Relaxed structures from a DFT study of interstitial O in amorphous InGaZnO4 (cooled at 3 K/ps)

They can include metastable forms and reference structures, such as a clean host or a free molecule. Learned potentials proposed many of the starting structures, and made any amorphous part.

A periodic cell (Ga24In24O97Zn24), relaxed in r2SCAN:
169
Lattice="12.899 0 0 0 12.899 0 0 0 12.899" pbc="T T T"
O 11.23 3.388 0.002
O 1.817 2.867 0.233
O 5.296 3.819 0.206
O 5.428 6.611 0.2
O 7.96 4.815 0.265
O 2.269 7.773 0.526
O 8.098 8.096 0.567
O 11.053 8.591 0.56
O 0.27 5.234 0.736
O 8.685 10.947 0.775
Ga 9.695 7.346 0.915
Ga 6.316 5.169 1.007
Zn 2.051 0.907 1.11
Zn 3.571 3.543 1.058
O 7.019 1.757 1.223
In 4.396 8.359 1.184
Zn 1.474 9.588 1.226
O 3.31 10.262 1.205
In 8.457 0.17 1.343
In 0 3.281 1.414
In 9.816 4.364 1.371
Zn 10.388 10.171 1.435
Ga 5.327 1.125 1.478
O 5.259 12.154 1.6
Ga 11.58 0.164 1.71
In 1.746 6.204 1.809
Zn 7.569 9.5 1.907
O 0.189 1.24 2.048
O 3.674 1.797 1.978
O 10.142 1.198 2.16
O 2.997 4.707 2.415
O 9.726 6.383 2.509
Ga 3.709 11.497 2.467
O 5.818 9.052 2.639
O 11.301 11.447 2.551
O 11.438 3.968 2.779
O 6.154 5.459 2.791
O 2.231 12.553 2.78
O 8.654 3.685 2.945
O 3.375 7.383 2.873
O 9.269 9.4 2.997
O 1.215 9.595 3.109
O 8.017 12.141 3.19
O 0.677 6.797 3.49
O 5.631 1.426 3.561
Ga 1.061 0.799 3.715
Zn 10.13 2.424 3.701
Zn 11.907 5.632 3.657
Zn 7.191 2.569 3.769
In 7.994 5.5 3.783
In 4.244 5.666 3.813
Ga 3.817 2.062 3.977
O 1.867 2.393 3.958
Zn 9.979 7.976 4.027
Ga 2.007 8.149 4.035
In 9.701 11.23 4.048
Zn 6.279 12.481 3.979
O 4.591 11.29 4.111
Ga 5.081 9.403 4.276
In 0.169 10.508 4.616
O 12.741 12.654 4.593
O 4.11 3.7 4.831
O 8.631 1.905 4.947
O 3.47 8.894 4.984
O 11.232 6.915 5.06
O 8.435 7.046 5.051
O 11.099 9.928 5.07
O 11.396 2.131 5.218
Zn 1.843 3.958 5.178
O 7.196 4.095 5.179
O 12.835 4.641 5.3
O 3.501 0.951 5.525
O 6.38 9.252 5.541
O 2.341 5.899 5.582
O 5.199 6.295 5.566
Zn 3.373 11.96 5.589
O 0.958 8.589 5.727
O 6.919 12.4 5.821
O 9.934 12.444 5.805
Ga 11.566 0.436 5.873
Zn 5.552 4.217 6.029
In 0.293 6.634 5.97
Zn 6.732 7.413 6.046
Ga 8.375 0.543 6.121
O 1.584 11.184 6.108
Ga 11.657 3.62 6.214
Zn 9.775 6.494 6.388
Zn 8.406 3.378 6.495
O 10.059 4.558 6.501
In 2.631 9.399 6.868
Zn 11.031 9.352 6.857
In 6.33 10.782 6.915
O 1.785 3.127 6.991
O 4.202 10.92 7.028
Ga 3.04 1.822 7.085
In 3.688 6.034 7.145
O 12.337 0.427 7.508
O 7.885 1.618 7.57
O 5.287 4.772 7.829
O 7.474 6.947 7.773
O 10.301 7.833 7.82
O 4.582 2.21 8.027
O 0.004 6.249 8.027
O 3.53 7.889 7.969
In 0.726 11.771 8.017
O 11.909 3.394 8.065
O 11.913 10.487 8.074
O 2.182 0.537 8.222
O 7.826 10.118 8.209
Zn 6.102 1.048 8.438
O 8.364 4.12 8.476
In 0.922 4.381 8.513
Zn 10.33 4.574 8.553
O 5.893 12.046 8.719
O 2.915 4.958 8.848
O 2.256 10.472 8.831
Zn 11.736 1.582 8.901
In 8.557 8.24 8.933
Ga 4.09 11.287 8.931
O 3.219 0.111 9.139
In 6.769 5.505 9.122
Ga 4.289 3.678 9.18
Ga 8.424 2.494 9.347
Zn 11.7 7.186 9.255
O 5.136 9.737 9.436
O 9.892 1.4 9.637
Ga 4.21 8.172 9.647
Ga 6.808 10.568 9.736
Ga 11.331 10.664 9.806
O 7.053 1.518 10.145
O 10.686 5.573 10.135
O 5.352 6.914 10.299
O 0.099 11.577 10.279
O 5.697 4.1 10.399
O 11.349 8.87 10.377
O 3.161 2.754 10.519
O 9.837 11.392 10.507
Zn 8.489 0.006 10.591
O 0.52 4.228 10.569
O 8.011 6.476 10.588
O 12.417 1.561 10.699
O 7.861 9.161 10.655
O 2.755 8.425 10.762
In 1.948 10.416 10.962
O 3.779 11.506 11.014
O 8.802 3.414 11.113
In 3.4 0.796 11.16
O 7.057 11.608 11.252
Ga 9.024 5.223 11.428
O 0.163 7.083 11.423
Ga 1.996 3.775 11.509
Ga 0.051 0.055 11.565
Zn 4.748 5.376 11.583
In 10.523 1.813 11.71
Ga 1.999 7.074 11.732
In 12.064 5.202 11.801
In 6.75 7.796 11.846
Zn 8.728 10.482 11.845
O 2.819 5.425 11.886
Ga 12.185 8.625 12.007
In 6.839 2.494 12.055
O 1.758 0.047 12.279
O 8.752 0.92 12.31
O 5.075 0.881 12.392
O 0.567 9.884 12.45
In 5.322 11.414 12.481
O 5.554 9.36 12.621
O 10.252 5.937 12.709
O 11.578 0.036 12.784

A periodic cell (Ga24In24O97Zn24), relaxed in HSE06:
169
Lattice="12.899 0 0 0 12.899 0 0 0 12.899" pbc="T T T"
O 1.813 2.884 0.238
O 5.322 3.837 0.206
O 5.433 6.624 0.206
O 7.998 4.938 0.332
O 2.282 7.754 0.529
O 8.111 8.134 0.533
O 11.047 8.594 0.553
O 0.278 5.226 0.727
O 8.695 10.954 0.766
Ga 9.684 7.347 0.893
Ga 6.323 5.192 1.015
Zn 2.057 0.935 1.113
O 7.018 1.721 1.149
Zn 3.581 3.547 1.054
In 4.404 8.357 1.196
Zn 1.481 9.577 1.228
In 8.473 0.168 1.332
O 3.311 10.231 1.254
In 12.879 3.283 1.386
In 9.822 4.39 1.386
Zn 10.387 10.171 1.442
Ga 5.33 1.12 1.455
O 5.229 12.157 1.543
Ga 11.591 0.169 1.721
In 1.752 6.195 1.804
Zn 7.585 9.508 1.905
O 3.695 1.808 1.976
O 0.19 1.261 2.057
O 10.149 1.194 2.16
O 3.022 4.728 2.399
O 9.704 6.407 2.501
Ga 3.717 11.506 2.46
O 5.828 9.055 2.637
O 11.296 11.458 2.554
O 11.444 3.984 2.76
O 6.155 5.465 2.8
O 2.244 12.565 2.773
O 8.66 3.691 2.947
O 3.38 7.383 2.88
O 9.275 9.415 3.014
O 1.169 9.582 3.11
O 8.037 12.15 3.18
O 5.651 1.429 3.539
O 0.704 6.78 3.484
Ga 1.073 0.802 3.707
Zn 10.126 2.416 3.703
Zn 11.944 5.625 3.666
Zn 7.196 2.58 3.804
In 7.987 5.491 3.782
In 4.247 5.669 3.807
Ga 3.834 2.063 3.978
O 1.891 2.379 3.978
Zn 9.96 7.945 4.001
Ga 2.004 8.157 4.022
In 9.714 11.239 4.044
Zn 6.306 12.496 3.987
O 4.612 11.307 4.094
Ga 5.084 9.417 4.264
In 0.172 10.507 4.626
O 12.764 12.66 4.599
O 4.127 3.704 4.816
O 8.634 1.91 4.965
O 3.462 8.931 4.956
O 11.251 6.923 5.051
O 8.435 7.021 5.055
O 11.113 9.964 5.089
O 11.393 2.136 5.23
Zn 1.847 3.944 5.202
O 7.208 4.103 5.196
O 12.834 4.64 5.311
O 3.531 0.95 5.53
O 6.363 9.254 5.542
O 2.333 5.88 5.617
O 5.181 6.296 5.562
Zn 3.379 11.957 5.582
O 0.978 8.571 5.725
O 6.945 12.393 5.827
O 9.945 12.458 5.79
Ga 11.58 0.44 5.871
Zn 5.552 4.243 6.023
In 0.306 6.63 5.978
Zn 6.725 7.412 6.043
Ga 8.39 0.545 6.133
O 1.584 11.172 6.106
Ga 11.658 3.622 6.224
Zn 9.808 6.493 6.369
Zn 8.409 3.376 6.52
O 10.067 4.558 6.528
In 2.642 9.392 6.851
Zn 11.012 9.374 6.87
In 6.325 10.785 6.904
O 1.793 3.114 7.012
O 4.204 10.91 7.021
Ga 3.047 1.812 7.088
In 3.687 6.034 7.153
O 12.328 0.408 7.514
O 7.904 1.61 7.584
O 5.275 4.773 7.832
O 7.411 6.955 7.796
O 10.268 7.843 7.822
O 4.576 2.199 8.044
O 12.886 6.241 8.021
O 3.533 7.889 7.958
In 0.724 11.759 8.006
O 11.926 3.391 8.066
O 11.918 10.486 8.088
O 2.205 0.5 8.205
O 7.801 10.115 8.199
Zn 6.115 1.042 8.43
O 8.356 4.118 8.498
In 0.92 4.388 8.516
Zn 10.334 4.553 8.572
O 5.88 12.036 8.707
O 2.904 4.957 8.84
O 2.25 10.464 8.812
Zn 11.748 1.583 8.907
In 8.516 8.241 8.91
Ga 4.082 11.281 8.919
O 3.202 0.093 9.129
In 6.754 5.496 9.134
Ga 4.269 3.675 9.175
Zn 11.671 7.18 9.253
Ga 8.411 2.513 9.394
O 5.116 9.739 9.445
Ga 4.203 8.167 9.64
O 9.909 1.474 9.67
Ga 6.789 10.564 9.725
Ga 11.341 10.657 9.818
O 7.057 1.491 10.147
O 10.675 5.561 10.148
O 5.341 6.918 10.305
O 0.112 11.564 10.288
O 5.668 4.095 10.392
O 11.371 8.87 10.383
O 3.14 2.746 10.512
O 9.835 11.379 10.49
Zn 8.498 0 10.601
O 0.514 4.229 10.568
O 7.986 6.467 10.599
O 7.841 9.153 10.633
O 12.425 1.535 10.707
O 2.737 8.404 10.741
In 1.944 10.382 10.931
O 3.749 11.5 11.017
In 3.382 0.791 11.139
O 8.677 3.43 11.167
O 7.04 11.595 11.242
O 0.164 7.075 11.442
Ga 1.988 3.773 11.505
Ga 8.987 5.227 11.469
Ga 0.074 0.04 11.571
Zn 4.745 5.39 11.586
In 10.554 1.784 11.732
Ga 1.997 7.066 11.737
In 12.061 5.205 11.796
In 6.74 7.805 11.843
Zn 8.715 10.473 11.834
O 2.815 5.418 11.873
In 6.763 2.479 12.019
Ga 12.192 8.617 12.014
O 1.771 0.078 12.285
O 8.819 0.873 12.31
O 5.048 0.908 12.358
O 0.589 9.863 12.438
In 5.305 11.4 12.451
O 5.53 9.355 12.613
O 10.268 5.941 12.706
O 11.62 0.03 12.801
O 11.21 3.391 12.892

A periodic cell (Ga24In24O97Zn24, charge -1, net moment 1 μB), relaxed in r2SCAN:
169
Lattice="12.899 0 0 0 12.899 0 0 0 12.899" pbc="T T T"
O 5.423 6.68 0.216
O 1.758 2.914 0.297
O 5.157 3.899 0.39
O 7.758 4.765 0.399
O 6.98 1.567 0.618
O 2.286 7.802 0.558
O 8.05 8.018 0.633
O 11.128 8.439 0.695
O 8.619 10.975 0.72
O 0.193 5.255 0.831
Ga 9.683 7.329 0.946
Zn 2.078 0.925 1.033
Ga 5.253 1.1 1.062
Zn 10.449 10.243 1.111
O 3.364 10.359 1.085
Zn 3.471 3.523 1.248
Ga 6.171 5.287 1.168
In 4.394 8.364 1.163
Zn 1.496 9.643 1.152
In 8.513 0.157 1.299
In 9.704 4.305 1.304
In 12.793 3.257 1.369
O 5.317 12.187 1.503
Ga 11.609 0.227 1.737
In 1.755 6.198 1.803
Zn 7.63 9.564 1.836
O 3.74 1.706 1.889
O 0.226 1.292 2.118
O 10.14 1.269 2.119
O 11.263 11.466 2.42
Ga 3.785 11.571 2.401
O 9.686 6.3 2.498
O 5.831 9.157 2.543
O 2.904 4.697 2.583
O 11.35 3.947 2.747
O 2.237 12.506 2.698
O 8.582 3.632 2.942
O 6.099 5.585 2.941
O 3.412 7.377 2.856
O 9.285 9.395 2.965
O 1.275 9.652 3.04
O 8.097 12.256 3.195
O 0.732 6.822 3.508
O 5.728 1.488 3.597
Zn 11.911 5.611 3.559
Ga 1.149 0.749 3.688
Zn 10.126 2.444 3.713
In 8.024 5.522 3.773
Ga 2.061 8.218 3.947
Zn 7.216 2.609 3.975
In 4.168 5.694 3.955
Zn 10.021 8.009 4.036
In 9.761 11.202 3.959
Zn 6.353 12.547 3.961
O 2.093 2.214 4.127
O 4.656 11.362 4.051
Ga 4.001 1.998 4.182
Ga 5.158 9.471 4.21
O 12.762 12.617 4.506
In 0.228 10.495 4.6
O 4.221 3.697 4.912
O 3.54 8.948 4.899
O 11.285 6.843 4.986
O 11.158 9.893 5.017
O 8.711 1.964 5.098
O 8.503 7.041 5.079
O 11.466 2.118 5.174
O 0.084 4.564 5.194
Zn 1.983 3.803 5.336
O 7.307 4.172 5.269
O 6.453 9.313 5.471
Zn 3.44 11.959 5.542
O 2.452 5.801 5.635
O 5.247 6.328 5.657
O 1.04 8.579 5.654
Ga 11.644 0.419 5.819
O 3.778 0.912 5.776
In 0.394 6.585 5.835
O 6.982 12.443 5.828
O 10.011 12.427 5.763
Zn 6.798 7.482 6.041
O 1.662 11.218 6.048
Ga 11.77 3.624 6.146
Zn 5.646 4.304 6.074
Ga 8.47 0.521 6.183
Zn 9.874 6.438 6.37
Zn 8.496 3.417 6.592
O 10.183 4.513 6.587
In 2.694 9.375 6.796
Zn 11.118 9.4 6.848
In 6.365 10.814 6.901
O 4.263 10.9 6.971
O 2.015 3.001 7.183
In 3.756 6.036 7.226
O 12.528 0.45 7.407
Ga 3.148 1.582 7.395
O 7.988 1.538 7.703
O 10.316 7.849 7.705
O 7.428 7.128 7.824
O 12.192 3.398 7.946
O 5.331 4.72 7.903
O 0.14 6.25 7.922
O 3.628 7.919 7.939
O 12.048 10.492 8.043
In 0.858 11.793 8.012
O 7.843 10.235 8.193
O 4.63 2.136 8.356
Zn 6.216 1.061 8.463
O 8.311 4.174 8.507
O 2.71 0.164 8.618
In 1.048 4.411 8.551
Zn 10.478 4.213 8.65
O 2.283 10.353 8.702
Zn 11.978 1.616 8.795
Ga 4.047 11.336 8.831
O 5.831 12.124 8.757
In 8.661 8.379 8.918
O 2.991 5.049 8.966
In 6.791 5.634 9.111
Zn 11.78 7.145 9.079
Ga 4.324 3.72 9.288
Ga 8.414 2.539 9.398
O 5.164 9.806 9.39
O 10.214 2.218 9.468
Ga 4.261 8.249 9.631
Ga 6.843 10.62 9.759
Ga 11.405 10.581 9.822
O 9.81 11.47 9.938
O 10.783 5.51 10.061
O 11.373 8.708 10.146
O 6.914 1.864 10.24
O 0.189 11.548 10.215
O 5.404 7.006 10.299
O 5.646 4.329 10.538
O 12.49 1.431 10.599
O 3.138 2.797 10.56
O 0.526 4.246 10.604
O 8.071 6.55 10.567
O 7.942 9.28 10.638
O 2.753 8.362 10.705
In 3.232 0.742 10.778
In 1.871 10.281 10.804
O 3.596 11.509 10.755
O 8.766 3.527 11.199
Ga 9.233 5.317 11.17
O 6.877 11.547 11.365
Zn 7.121 0.497 11.534
O 0.085 7.158 11.501
In 10.58 1.756 11.58
Ga 1.99 3.805 11.582
Zn 4.625 5.654 11.598
Ga 0.091 12.865 11.555
Zn 9.039 11.135 11.691
In 12.091 5.276 11.849
Ga 1.896 7.148 11.767
In 6.845 7.907 11.822
O 10.951 10.544 11.922
In 6.799 3.254 12.039
O 2.736 5.489 11.975
Ga 11.959 8.796 11.952
O 9.025 0.463 12.119
O 4.857 0.631 12.127
O 1.802 0.097 12.212
O 5.371 9.271 12.439
O 0.616 9.808 12.378
In 5 11.279 12.421
O 10.171 5.898 12.688
O 11.733 0.274 12.828
O 11.181 3.375 12.831

A periodic cell (Ga24In24O97Zn24, charge -1, net moment 1 μB), relaxed in HSE06:
169
Lattice="12.899 0 0 0 12.899 0 0 0 12.899" pbc="T T T"
O 5.446 6.693 0.245
O 1.724 2.942 0.305
O 5.155 3.942 0.351
O 7.763 4.754 0.422
O 6.959 1.565 0.581
O 2.316 7.783 0.575
O 8.072 8.073 0.584
O 11.117 8.471 0.695
O 8.622 10.99 0.734
Ga 5.233 1.051 0.905
O 0.198 5.268 0.855
Ga 9.681 7.356 0.933
Zn 2.057 0.938 0.987
Zn 10.482 10.312 1.048
O 3.375 10.336 1.112
Ga 6.176 5.282 1.179
In 4.407 8.37 1.18
Zn 1.517 9.638 1.157
In 8.537 0.174 1.274
Zn 3.49 3.494 1.264
In 9.702 4.335 1.315
In 12.776 3.273 1.361
O 5.315 12.168 1.43
Ga 11.624 0.253 1.742
O 3.749 1.655 1.714
In 1.778 6.186 1.812
Zn 7.646 9.575 1.851
O 0.236 1.325 2.13
O 10.154 1.28 2.122
O 11.256 11.493 2.409
Ga 3.804 11.598 2.372
O 9.639 6.332 2.485
O 2.949 4.706 2.577
O 5.837 9.155 2.55
O 11.345 3.973 2.736
O 2.242 12.499 2.673
O 8.587 3.649 2.948
O 3.42 7.378 2.881
O 6.096 5.562 2.952
O 9.252 9.411 3.025
O 1.233 9.631 3.043
O 8.111 12.303 3.174
O 0.759 6.8 3.513
Zn 11.959 5.606 3.567
Ga 1.191 0.753 3.663
O 5.691 1.515 3.689
Zn 10.122 2.449 3.713
In 8.014 5.523 3.773
Ga 2.059 8.226 3.947
In 9.764 11.219 3.938
Zn 7.213 2.628 3.982
In 4.168 5.696 3.971
Zn 9.995 7.983 4.019
O 4.668 11.391 4.029
Zn 6.372 12.577 3.957
O 2.167 2.184 4.153
Ga 5.153 9.496 4.202
Ga 4.042 2.001 4.378
O 12.804 12.636 4.501
In 0.238 10.507 4.599
O 3.526 9.001 4.882
O 4.209 3.726 5.004
O 11.298 6.849 4.977
O 11.181 9.944 5.024
O 8.704 1.977 5.106
O 8.496 7.017 5.091
O 11.458 2.128 5.187
O 0.089 4.558 5.205
O 7.313 4.186 5.275
Zn 1.987 3.796 5.371
O 6.431 9.322 5.475
Zn 3.444 11.93 5.543
O 2.446 5.799 5.658
O 5.226 6.343 5.665
O 1.056 8.561 5.658
O 10.02 12.45 5.734
Ga 11.661 0.423 5.798
In 0.406 6.581 5.837
O 7.013 12.428 5.821
O 3.78 0.877 5.88
Zn 6.787 7.492 6.036
Zn 5.676 4.359 6.103
O 1.659 11.204 6.054
Ga 8.481 0.53 6.182
Ga 11.776 3.626 6.16
Zn 9.899 6.439 6.357
Zn 8.508 3.425 6.59
O 10.199 4.519 6.608
In 2.696 9.358 6.793
Zn 11.097 9.42 6.84
In 6.359 10.826 6.886
O 4.263 10.878 6.977
O 1.994 2.982 7.213
In 3.741 6.025 7.24
O 12.517 0.426 7.401
Ga 3.125 1.575 7.465
O 7.993 1.526 7.71
O 10.283 7.867 7.708
O 7.358 7.132 7.842
O 5.312 4.733 7.928
O 0.128 6.232 7.909
O 3.612 7.903 7.946
O 12.198 3.391 7.952
O 12.037 10.49 8.047
In 0.841 11.771 8.002
O 7.821 10.231 8.191
O 4.616 2.126 8.405
Zn 6.217 1.058 8.492
O 8.295 4.182 8.493
O 2.687 0.147 8.65
In 1.034 4.41 8.569
Zn 10.487 4.207 8.668
O 2.266 10.341 8.685
O 5.81 12.107 8.746
Zn 11.958 1.604 8.782
Ga 4.028 11.308 8.831
In 8.607 8.363 8.885
O 2.973 5.03 8.962
In 6.777 5.621 9.132
Zn 11.767 7.135 9.063
Ga 4.312 3.72 9.314
Ga 8.414 2.562 9.397
O 5.144 9.783 9.394
O 10.21 2.245 9.478
Ga 4.249 8.221 9.638
Ga 6.8 10.616 9.729
Ga 11.436 10.551 9.832
O 9.846 11.469 9.968
O 10.791 5.522 10.067
O 11.453 8.695 10.145
O 6.941 1.857 10.243
O 0.194 11.533 10.213
O 5.393 6.993 10.327
O 5.653 4.315 10.541
O 12.47 1.41 10.585
O 3.122 2.789 10.578
O 0.515 4.257 10.618
O 8.066 6.565 10.556
O 7.933 9.27 10.622
O 2.736 8.346 10.696
O 3.571 11.472 10.746
In 3.224 0.727 10.751
In 1.86 10.257 10.786
O 8.743 3.579 11.174
Ga 9.24 5.346 11.164
O 6.887 11.524 11.336
Zn 7.229 0.463 11.49
Ga 0.089 12.856 11.541
In 10.61 1.775 11.584
Ga 1.981 3.807 11.589
O 0.098 7.151 11.558
Zn 4.64 5.617 11.652
Zn 8.919 10.839 11.679
Ga 1.907 7.143 11.788
In 6.825 7.893 11.821
In 12.095 5.29 11.87
O 10.914 10.506 11.866
O 4.884 0.569 12.006
In 6.82 3.251 12.043
O 2.737 5.485 11.967
Ga 11.983 8.794 11.963
O 1.8 0.109 12.172
O 9.056 0.57 12.156
O 5.367 9.26 12.437
O 0.637 9.802 12.377
In 5.001 11.254 12.371
O 10.168 5.915 12.689
O 11.768 0.277 12.838
O 11.174 3.401 12.832

A periodic cell (Ga24In24O97Zn24, charge -2), relaxed in r2SCAN:
169
Lattice="12.899 0 0 0 12.899 0 0 0 12.899" pbc="T T T"
O 5.46 6.667 0.221
O 1.787 2.912 0.287
O 5.161 3.893 0.261
O 7.795 4.657 0.346
O 2.314 7.797 0.547
O 8.102 8.119 0.563
O 11.189 8.416 0.746
O 8.62 11.029 0.717
O 0.241 5.285 0.798
Zn 2.108 0.927 1.048
O 6.924 1.694 0.964
Ga 9.7 7.375 0.955
Ga 6.216 5.203 1.099
O 3.344 10.316 1.143
Zn 10.508 10.281 1.085
Ga 5.228 1.099 1.178
Zn 3.519 3.532 1.2
In 4.416 8.393 1.151
Zn 1.488 9.627 1.181
In 8.457 0.217 1.262
In 9.72 4.337 1.313
In 12.842 3.294 1.376
O 5.316 12.17 1.555
Ga 11.59 0.242 1.709
In 1.786 6.216 1.797
Zn 7.636 9.612 1.843
O 3.723 1.761 2.011
O 0.221 1.297 2.09
O 10.134 1.249 2.159
Ga 3.773 11.538 2.419
O 11.296 11.474 2.418
O 2.924 4.695 2.541
O 9.631 6.309 2.476
O 5.85 9.138 2.564
O 11.388 3.974 2.739
O 2.245 12.521 2.705
O 6.102 5.504 2.879
O 3.432 7.387 2.861
O 8.623 3.646 2.957
O 9.29 9.401 2.962
O 1.254 9.64 3.071
O 8.083 12.241 3.164
O 0.759 6.812 3.51
Zn 11.961 5.611 3.572
Ga 1.12 0.751 3.678
O 5.709 1.458 3.682
Zn 10.135 2.442 3.712
In 8.005 5.523 3.765
Zn 7.221 2.588 3.901
In 4.186 5.676 3.918
In 9.76 11.227 3.927
Zn 10.021 8.027 4.045
Ga 2.064 8.209 3.965
Zn 6.347 12.519 3.956
Ga 3.95 1.987 4.149
O 4.627 11.335 4.081
O 2.028 2.225 4.151
Ga 5.136 9.447 4.218
O 12.756 12.607 4.509
In 0.195 10.477 4.624
O 4.178 3.688 4.896
O 3.523 8.928 4.931
O 11.293 6.847 4.96
O 8.702 1.949 5.064
O 8.498 7.034 5.077
O 11.119 9.902 5.055
O 11.473 2.123 5.173
O 7.284 4.15 5.23
O 0.095 4.578 5.204
Zn 1.995 3.803 5.37
O 6.426 9.283 5.482
O 5.253 6.303 5.622
Zn 3.385 11.945 5.561
O 2.442 5.809 5.652
O 1.02 8.575 5.673
O 10.02 12.436 5.75
Ga 11.649 0.423 5.823
O 3.712 0.9 5.771
O 7.015 12.383 5.809
In 0.387 6.593 5.864
Zn 5.629 4.257 6.044
Zn 6.794 7.462 6.047
Ga 11.783 3.627 6.14
O 1.599 11.196 6.103
Ga 8.465 0.512 6.161
Zn 9.893 6.44 6.345
Zn 8.501 3.41 6.531
O 10.193 4.516 6.557
In 2.66 9.367 6.828
Zn 10.999 9.516 6.919
In 6.335 10.792 6.895
O 4.217 10.88 6.981
O 2.04 3.012 7.22
In 3.778 6.032 7.21
O 12.562 0.488 7.395
Ga 3.136 1.555 7.415
O 7.996 1.54 7.666
O 10.286 7.858 7.673
O 7.364 7.089 7.838
O 12.215 3.441 7.939
O 5.32 4.684 7.871
O 3.614 7.905 7.948
O 0.125 6.289 7.95
In 0.76 11.763 8.078
O 7.797 10.138 8.19
O 11.818 10.643 8.155
O 4.638 2.088 8.379
O 8.316 4.191 8.421
Zn 6.242 1.036 8.511
O 2.69 0.147 8.64
Zn 10.495 4.264 8.63
In 1.065 4.451 8.563
O 2.223 10.354 8.74
O 5.82 12.087 8.688
Zn 12.023 1.655 8.785
Ga 4.01 11.349 8.834
In 8.637 8.299 8.927
O 3.014 5.063 8.969
In 6.775 5.57 9.123
Zn 11.758 7.217 9.091
Ga 8.444 2.592 9.343
Ga 4.326 3.695 9.275
O 10.254 2.247 9.433
O 5.125 9.789 9.405
Ga 4.255 8.21 9.644
Ga 6.802 10.597 9.731
Ga 11.175 10.727 9.971
O 10.769 5.552 10.052
O 11.238 8.753 10.146
O 9.579 11.691 10.072
O 7.133 1.63 10.234
O 5.375 6.942 10.323
O 0.121 11.563 10.263
O 3.091 2.803 10.526
O 5.721 4.183 10.497
O 8.059 6.581 10.534
O 12.559 1.493 10.596
O 0.513 4.29 10.609
O 7.907 9.246 10.649
O 2.769 8.391 10.723
Zn 8.264 0.065 10.756
In 3.213 0.762 10.819
O 3.625 11.546 10.76
In 1.882 10.324 10.853
O 8.758 3.589 11.081
Ga 9.211 5.354 11.174
O 6.912 11.639 11.258
O 0.102 7.209 11.442
Ga 0.08 -0.001 11.565
In 10.674 1.907 11.562
Ga 1.979 3.825 11.575
Zn 4.693 5.482 11.631
Zn 8.931 10.588 11.727
In 12.087 5.35 11.844
Ga 1.918 7.153 11.755
In 6.791 7.871 11.833
O 2.764 5.49 11.949
Ga 11.958 8.828 11.953
O 10.931 10.451 11.973
In 6.946 2.905 12.07
O 1.779 0.082 12.24
O 4.712 0.697 12.285
O 8.953 1.041 12.271
O 0.646 9.804 12.399
In 5.135 11.415 12.385
O 5.434 9.361 12.476
O 10.159 5.94 12.678
O 11.677 0.293 12.792
O 11.233 3.467 12.841
